Relaxed crystal structures

Ca2In2O5 (Pnma), relaxed in HSE06:
{"group": "Pnma", "cell": {"a": 5.833, "b": 15.083, "c": 5.819}, "sites": [["Ca", "8d", 0.0577, 0.1102, 0.4802], ["In", "4a", 0, 0, 0], ["In", "4c", 0.0705, 0.25, 0.9515], ["O", "4c", 0.4234, 0.25, 0.8808], ["O", "8d", 0.0537, 0.6399, 0.8922], ["O", "8d", 0.1979, 0.5285, 0.305]]}

BaCaSc2O5 (P4/mmm), relaxed in HSE06:
{"group": "P4/mmm", "cell": {"a": 4.053, "c": 7.706}, "sites": [["Ba", "1a", 0, 0, 0], ["Ca", "1b", 0, 0, 0.5], ["Sc", "2h", 0.5, 0.5, 0.2587], ["O", "1c", 0.5, 0.5, 0], ["O", "4i", 0, 0.5, 0.3042]]}

LiBaCaNbO5 (P4/nmm), relaxed in HSE06:
{"group": "P4/nmm", "origin": 2, "cell": {"a": 5.671, "c": 7.526}, "sites": [["Ca", "2a", 0.75, 0.25, 0], ["Ba", "2b", 0.75, 0.25, 0.5], ["Nb", "2c", 0.25, 0.25, 0.2464], ["Li", "2c", 0.25, 0.25, 0.7605], ["O", "2c", 0.25, 0.25, 0.4936], ["O", "8j", 0.0133, 0.0133, 0.1966]]}

Ca2Al2O5 (Ima2), relaxed in HSE06:
{"group": "Ima2", "cell": {"a": 14.355, "b": 5.409, "c": 5.23}, "sites": [["Ca", "8c", 0.1073, 0.0254, 0.492], ["Al", "4a", 0, 0, -0.0014], ["Al", "4b", 0.25, 0.9249, 0.9494], ["O", "8c", 0.9896, 0.2523, 0.2477], ["O", "8c", 0.1414, 0.0565, 0.0132], ["O", "4b", 0.25, 0.8632, 0.6132]]}

Ca2GaAlO5 (Ima2), relaxed in HSE06:
{"group": "Ima2", "cell": {"a": 14.329, "b": 5.561, "c": 5.327}, "sites": [["Ca", "8c", 0.1088, 0.0299, 0.488], ["Ga", "4a", 0, 0, -0.0027], ["Al", "4b", 0.25, 0.9238, 0.9521], ["O", "8c", 0.9859, 0.2532, 0.2458], ["O", "8c", 0.1449, 0.0678, 0.0185], ["O", "4b", 0.25, 0.854, 0.6217]]}

Ca2ScAlO5 (Pnma), relaxed in HSE06:
{"group": "Pnma", "cell": {"a": 5.547, "b": 14.417, "c": 5.712}, "sites": [["Ca", "8d", 0.4673, 0.1155, 0.0246], ["Sc", "4a", 0, 0, 0], ["Al", "4c", 0.967, 0.25, 0.9287], ["O", "8d", 0.3017, 0.9812, 0.2002], ["O", "8d", 0.0343, 0.1482, 0.0803], ["O", "4c", 0.6537, 0.25, 0.8338]]}

Ca4ScGaAl2O10 (P21/c), relaxed in HSE06:
{"group": "P2_1/n", "cell": {"a": 5.627, "b": 5.427, "c": 14.431, "beta": 89.79}, "sites": [["Ca", "4e", 0.029, 0.4785, 0.1126], ["Ca", "4e", 0.0225, 0.471, 0.3879], ["Sc", "2a", 0, 0, 0], ["Ga", "2d", 0, 0, 0.5], ["Al", "4e", 0.9278, 0.9593, 0.2507], ["O", "4e", 0.2289, 0.2859, 0.9829], ["O", "4e", 0.2133, 0.273, 0.5167], ["O", "4e", 0.0751, 0.0263, 0.1471], ["O", "4e", 0.0769, 0.0294, 0.3528], ["O", "4e", 0.8439, 0.637, 0.2501]]}

Ca2ZnGeO5 (Pnma), relaxed in PBEsol:
{"group": "Pnma", "cell": {"a": 5.381, "b": 15.355, "c": 5.579}, "sites": [["Ca", "8d", 0.4722, 0.099, 0.0232], ["Zn", "4a", 0, 0, 0], ["Ge", "4c", 0.9752, 0.25, 0.9389], ["O", "8d", 0.279, 0.9838, 0.2154], ["O", "8d", 0.0476, 0.154, 0.0828], ["O", "4c", 0.6397, 0.25, 0.8547]]}

Ca2ScGaO5 (Pnma), relaxed in HSE06:
{"group": "Pnma", "cell": {"a": 5.602, "b": 14.603, "c": 5.73}, "sites": [["Ca", "8d", 0.4631, 0.1134, 0.0225], ["Sc", "4a", 0, 0, 0], ["Ga", "4c", 0.9582, 0.25, 0.9344], ["O", "8d", 0.2981, 0.9799, 0.2029], ["O", "8d", 0.0399, 0.1448, 0.0851], ["O", "4c", 0.6269, 0.25, 0.856]]}

Ca4ScGaAl2O10 (P21/c), relaxed in PBEsol:
{"group": "P2_1/c", "cell": {"a": 14.286, "b": 5.637, "c": 5.434, "beta": 89.6}, "sites": [["Ca", "4e", 0.1171, 0.0253, 0.4651], ["Ca", "4e", 0.3927, 0.0286, 0.4855], ["Sc", "2a", 0, 0, 0], ["Ga", "2b", 0.5, 0, 0], ["Al", "4e", 0.2536, 0.9272, 0.9582], ["O", "4e", 0.9806, 0.1988, 0.3044], ["O", "4e", 0.5169, 0.2401, 0.2579], ["O", "4e", 0.1501, 0.0796, 0.0317], ["O", "4e", 0.3582, 0.0755, 0.0238], ["O", "4e", 0.2531, 0.8452, 0.6351]]}

Ca4ScGa3O10 (P21/c), relaxed in HSE06:
{"group": "P2_1/c", "cell": {"a": 14.534, "b": 5.665, "c": 5.5, "beta": 89.64}, "sites": [["Ca", "4e", 0.1152, 0.0231, 0.4635], ["Ca", "4e", 0.3938, 0.0264, 0.4765], ["Sc", "2a", 0, 0, 0], ["Ga", "2b", 0.5, 0, 0], ["Ga", "4e", 0.2541, 0.9321, 0.9535], ["O", "4e", 0.9802, 0.2021, 0.2998], ["O", "4e", 0.5172, 0.2334, 0.2625], ["O", "4e", 0.1475, 0.0816, 0.036], ["O", "4e", 0.3614, 0.0774, 0.0321], ["O", "4e", 0.2535, 0.8637, 0.6152]]}

Ca4ScGa2AlO10 (P21/c), relaxed in PBEsol:
{"group": "P2_1/c", "cell": {"a": 14.474, "b": 5.597, "c": 5.439, "beta": 89.64}, "sites": [["Ca", "4e", 0.1158, 0.0214, 0.4617], ["Ca", "4e", 0.3964, 0.0268, 0.488], ["Sc", "2a", 0, 0, 0], ["Al", "2b", 0.5, 0, 0], ["Ga", "4e", 0.2558, 0.9329, 0.9523], ["O", "4e", 0.9795, 0.2008, 0.3014], ["O", "4e", 0.5134, 0.2472, 0.2508], ["O", "4e", 0.1481, 0.0829, 0.0363], ["O", "4e", 0.3668, 0.0691, 0.0226], ["O", "4e", 0.2541, 0.8697, 0.6087]]}

Ca2GaAlO5 (Pnma), relaxed in HSE06:
{"group": "Pnma", "cell": {"a": 5.328, "b": 14.336, "c": 5.559}, "sites": [["Ca", "8d", 0.4886, 0.1089, 0.0294], ["Ga", "4a", 0, 0, 0], ["Al", "4c", 0.9524, 0.25, 0.9241], ["O", "8d", 0.2533, 0.9857, 0.2459], ["O", "8d", 0.0184, 0.1449, 0.0681], ["O", "4c", 0.6223, 0.25, 0.8536]]}
